Crystal record: CoAgGaSe2S (P1)

CoAgGaSe2S was built from MgAgGaSe3 (Cm; itself a constructed crystal) by replacing 33.3% of the Se by S in an ordered pattern, then replacing Mg by Co.

How was it computed?
Our DFT code relaxed the cell in HSE06, with our DFT code's soft PAW datasets, plane waves to 420 eV, Gaussian smearing of 0.1 eV. A copy was also relaxed with r2SCAN (our DFT code).

Computing times, on virtual CPUs of a shared AMD EPYC server
Method | k-points | One run
HSE06 (our DFT code) | 5×5×5 | 3.9 min on 16 CPUs
r2SCAN (our DFT code) | 5×5×5 | 4.1 min on 8 CPUs
One run is the wall time to compute the 12-atom cell from scratch, at fixed geometry with those k-points, plus any analysis of its bands, orbitals and charges, which differs between methods.

The formation energy's elemental references include the S8 molecule. Bulk CoAgGaSe2S was computed with parallel spins. At its relaxed geometry under PBEsol, the lower of two antiparallel starts ends about 105 meV per magnetic atom lower, so the moment, gap and stability given are not the ground state's. That test may not hold for HSE06, which finds much larger moments.

What does the calculation predict?
Band gap (eV): HSE06 gives 1.57, r2SCAN gives 0.50
Formation energy (eV/atom): HSE06 gives −0.665, r2SCAN gives −0.492
Spin moment per atom (μB): HSE06 gives 0.50, r2SCAN gives 0.50
Volume per atom (Å³): HSE06 gives 23.14, r2SCAN gives 22.58

PBEsol in our DFT code disagrees on the formation energy, giving −0.274 eV/atom. LDA in the program VASP disagrees on the band gap, giving 0.00 eV.

What is known of its stability?
At 0 K, the machine-learned potential PET-OMat-S finds no imaginary vibration in a supercell of 48 atoms.

Where are the atoms?
Triclinic, P1 (No. 1), with a = 6.946 Å, b = 6.976 Å, c = 7.050 Å, α = 100.9°, β = 100.5°, γ = 119.1°
Co (0.340, 0.672, 0.010), (0.819, 0.161, 0.494)
Ga (0.667, 0.349, 0.991), (0.179, 0.845, 0.488)
Se (0.310, 0.957, 0.864), (0.808, 0.464, 0.366), (0.110, 0.117, 0.389), (0.952, 0.312, 0.868)
S (0.597, 0.604, 0.897), (0.452, 0.815, 0.367)
Ag (0.981, 0.986, 0.985), (0.507, 0.530, 0.512)